Relaxed structures: Fm-3m TiN(100) on Fm-3m LaN(100)

8 cells of TiN(100) on 5 of LaN(100), with [010] along [01-3]; the film is strained by −1.2% and −1.2% in the plane and +0.6% along its normal. The learned potential PET-MAD placed the film on the substrate, for up to three pairs of terminations. DFT then relaxed up to 6 Å on each side of the interface, with the rest of the substrate held and the rest of the film rigid, and the same atoms of each slab alone.

The interface (45 La, 93 N and 48 Ti atoms), relaxed in r2SCAN+rVV10:
186
Lattice="3.7406 7.4812 0 -7.4812 3.7406 0 0 0 48" pbc="T T F"
La -7.479 3.743 6.817
La -3.738 3.743 6.817
La 0.002 3.743 6.817
La -3.738 7.483 6.817
La 0.002 7.484 6.817
N -1.877 1.858 6.91
N -5.617 5.598 6.91
N -1.877 5.598 6.91
N 1.864 5.598 6.91
N -1.877 9.339 6.91
N -0.004 0.003 9.262
La -1.868 1.871 9.343
N -3.744 3.743 9.262
N -0.004 3.743 9.262
La -5.608 5.611 9.343
La -1.868 5.611 9.343
La 1.873 5.611 9.343
N -3.744 7.484 9.262
N -0.004 7.484 9.262
La -1.868 9.352 9.343
La 0 0 11.938
N -1.87 1.87 11.938
La -3.741 3.741 11.938
La 0 3.741 11.938
N -5.611 5.611 11.938
N -1.87 5.611 11.938
N 1.87 5.611 11.938
La -3.741 7.481 11.938
La 0 7.481 11.938
N -1.87 9.351 11.938
N 0 0 14.583
La -1.87 1.87 14.583
N -3.741 3.741 14.583
N 0 3.741 14.583
La -5.611 5.611 14.583
La -1.87 5.611 14.583
La 1.87 5.611 14.583
N -3.741 7.481 14.583
N 0 7.481 14.583
La -1.87 9.351 14.583
La 0 0 17.228
N -1.87 1.87 17.228
La -3.741 3.741 17.228
La 0 3.741 17.228
N -5.611 5.611 17.228
N -1.87 5.611 17.228
N 1.87 5.611 17.228
La -3.741 7.481 17.228
La 0 7.481 17.228
N -1.87 9.351 17.228
N 0 0 19.873
La -1.87 1.87 19.873
N -3.741 3.741 19.873
N 0 3.741 19.873
La -5.611 5.611 19.873
La -1.87 5.611 19.873
La 1.87 5.611 19.873
N -3.741 7.481 19.873
N 0 7.481 19.873
La -1.87 9.351 19.873
La 0 0 22.518
N -1.87 1.87 22.518
La -3.741 3.741 22.518
La 0 3.741 22.518
N -5.611 5.611 22.518
N -1.87 5.611 22.518
N 1.87 5.611 22.518
La -3.741 7.481 22.518
La 0 7.481 22.518
N -1.87 9.351 22.518
La -1.881 1.846 25.099
La 1.886 5.629 25.099
La -1.866 9.347 25.121
La -1.861 5.546 25.151
La -5.615 5.667 25.15
N 0.084 7.463 25.202
N 3.655 7.489 25.193
N -3.726 3.689 25.333
N -0.001 3.73 25.289
N -3.752 7.523 25.335
N -1.706 5.558 27.554
N -5.752 5.683 27.561
N -1.881 9.392 27.553
La -3.863 3.7 27.738
La -7.412 3.827 27.689
La -0.052 7.373 27.695
La -3.615 7.506 27.731
La 0.002 3.728 27.806
N -2.052 1.741 28.143
N 2.067 5.718 28.139
Ti -2.189 1.519 30.015
Ti 2.216 5.918 30.015
N -0.423 0.416 30.372
N 0.459 7.003 30.379
N -4.141 2.334 30.493
N -1.339 3.286 30.5
N 1.379 4.137 30.498
N -3.302 8.82 30.493
N -5.089 5.071 30.568
N -2.353 6.083 30.576
Ti 0.582 2.249 30.678
Ti -6.051 3.177 30.671
Ti -0.538 5.17 30.689
Ti -1.393 7.963 30.686
Ti -3.248 4.212 30.767
Ti -4.191 6.95 30.764
N -2.302 1.374 32.646
N 2.342 6.042 32.646
Ti -0.514 0.403 32.664
Ti -4.131 2.264 32.702
N 0.495 2.291 32.658
N -6.057 3.227 32.65
Ti -1.366 3.185 32.701
N -3.243 4.183 32.711
Ti 1.407 4.226 32.7
Ti -5.153 5.073 32.726
N -0.455 5.124 32.663
Ti -2.293 6.081 32.733
N -4.199 6.973 32.71
Ti 0.558 7.015 32.671
N -1.384 7.927 32.654
Ti -3.313 8.894 32.702
N -0.452 0.43 34.808
Ti -2.323 1.383 34.801
N -4.182 2.298 34.833
Ti 0.494 2.311 34.756
Ti -6.048 3.224 34.757
N -1.376 3.23 34.831
Ti -3.252 4.17 34.787
N 1.417 4.184 34.831
N -5.13 5.107 34.845
Ti -0.452 5.105 34.759
N -2.312 6.047 34.848
Ti 2.362 6.03 34.801
Ti -4.189 6.984 34.787
N 0.493 6.984 34.811
Ti -1.391 7.929 34.761
N -3.258 8.857 34.833
Ti -0.448 0.435 36.949
N -2.317 1.369 36.916
Ti -4.188 2.305 36.949
N 0.489 2.304 36.916
N -6.057 3.239 36.916
Ti -1.383 3.24 36.949
N -3.252 4.175 36.916
Ti 1.423 4.175 36.949
Ti -5.123 5.111 36.949
N -0.446 5.11 36.916
Ti -2.318 6.046 36.949
N 2.359 6.045 36.916
N -4.187 6.98 36.916
Ti 0.487 6.981 36.949
N -1.381 7.915 36.916
Ti -3.253 8.851 36.949
Ti -2.32 1.368 39.033
Ti 0.485 2.303 39.033
Ti -6.061 3.238 39.033
Ti -3.255 4.173 39.033
Ti -0.45 5.108 39.033
Ti 2.356 6.043 39.033
Ti -4.191 6.979 39.033
Ti -1.385 7.914 39.033
N -0.448 0.433 39.055
N -4.189 2.303 39.055
N -1.383 3.238 39.055
N 1.422 4.173 39.055
N -5.124 5.109 39.055
N -2.318 6.044 39.055
N 0.487 6.979 39.055
N -3.254 8.849 39.055
Ti -0.447 0.432 41.048
Ti -4.188 2.302 41.048
Ti -1.383 3.238 41.048
Ti 1.423 4.173 41.048
Ti -5.123 5.108 41.048
Ti -2.318 6.043 41.048
Ti 0.488 6.978 41.048
Ti -3.253 8.848 41.048
N -2.317 1.369 41.244
N 0.489 2.305 41.244
N -6.057 3.24 41.244
N -3.252 4.175 41.244
N -0.446 5.11 41.244
N 2.359 6.045 41.244
N -4.187 6.98 41.244
N -1.382 7.916 41.244

The strained slab of Fm-3m TiN(100) alone (48 N and 48 Ti atoms), relaxed in r2SCAN+rVV10:
96
Lattice="3.7406 7.4812 0 -7.4812 3.7406 0 0 0 24" pbc="T T F"
N -0.442 0.432 6.642
N -4.183 2.303 6.642
N -1.377 3.238 6.642
N 1.428 4.173 6.642
N -5.118 5.108 6.642
N -2.312 6.043 6.642
N 0.493 6.978 6.642
N -3.247 8.849 6.642
Ti -2.312 1.367 6.814
Ti 0.493 2.303 6.814
Ti -6.053 3.238 6.814
Ti -3.248 4.173 6.814
Ti -0.442 5.108 6.814
Ti 2.363 6.043 6.814
Ti -4.183 6.978 6.814
Ti -1.377 7.913 6.814
N -2.312 1.368 8.793
N 0.493 2.303 8.793
N -6.053 3.238 8.793
N -3.248 4.173 8.793
N -0.442 5.108 8.793
N 2.363 6.043 8.793
N -4.183 6.979 8.793
N -1.377 7.914 8.793
Ti -0.443 0.432 8.861
Ti -4.183 2.303 8.861
Ti -1.378 3.238 8.861
Ti 1.428 4.173 8.861
Ti -5.118 5.108 8.861
Ti -2.313 6.043 8.861
Ti 0.493 6.979 8.861
Ti -3.248 8.849 8.861
Ti -2.312 1.367 10.912
Ti 0.493 2.303 10.912
Ti -6.053 3.238 10.912
Ti -3.248 4.173 10.912
Ti -0.442 5.108 10.912
Ti 2.363 6.043 10.912
Ti -4.183 6.978 10.912
Ti -1.377 7.914 10.912
N -0.442 0.432 10.974
N -4.183 2.303 10.974
N -1.377 3.238 10.974
N 1.428 4.173 10.974
N -5.118 5.108 10.974
N -2.312 6.043 10.974
N 0.493 6.979 10.974
N -3.248 8.849 10.974
N -2.311 1.367 13.048
N 0.494 2.302 13.048
N -6.052 3.237 13.048
N -3.247 4.173 13.048
N -0.441 5.108 13.048
N 2.364 6.043 13.048
N -4.182 6.978 13.048
N -1.376 7.913 13.048
Ti -0.443 0.433 13.081
Ti -4.183 2.303 13.081
Ti -1.378 3.238 13.081
Ti 1.428 4.173 13.081
Ti -5.118 5.109 13.081
Ti -2.313 6.044 13.081
Ti 0.493 6.979 13.081
Ti -3.248 8.849 13.081
N -0.443 0.431 15.187
Ti -2.315 1.366 15.166
N -4.184 2.301 15.187
Ti 0.49 2.301 15.166
Ti -6.056 3.236 15.166
N -1.378 3.236 15.187
Ti -3.25 4.171 15.166
N 1.427 4.172 15.187
N -5.119 5.107 15.187
Ti -0.445 5.106 15.166
N -2.313 6.042 15.187
Ti 2.361 6.042 15.166
Ti -4.185 6.977 15.166
N 0.492 6.977 15.187
Ti -1.38 7.912 15.166
N -3.248 8.847 15.187
Ti -0.442 0.43 17.18
Ti -4.183 2.3 17.18
Ti -1.377 3.236 17.18
Ti 1.428 4.171 17.18
Ti -5.118 5.106 17.18
Ti -2.313 6.041 17.18
Ti 0.493 6.976 17.18
Ti -3.248 8.847 17.18
N -2.312 1.368 17.377
N 0.494 2.303 17.377
N -6.052 3.238 17.377
N -3.247 4.173 17.377
N -0.441 5.108 17.377
N 2.364 6.043 17.377
N -4.182 6.979 17.377
N -1.377 7.914 17.377
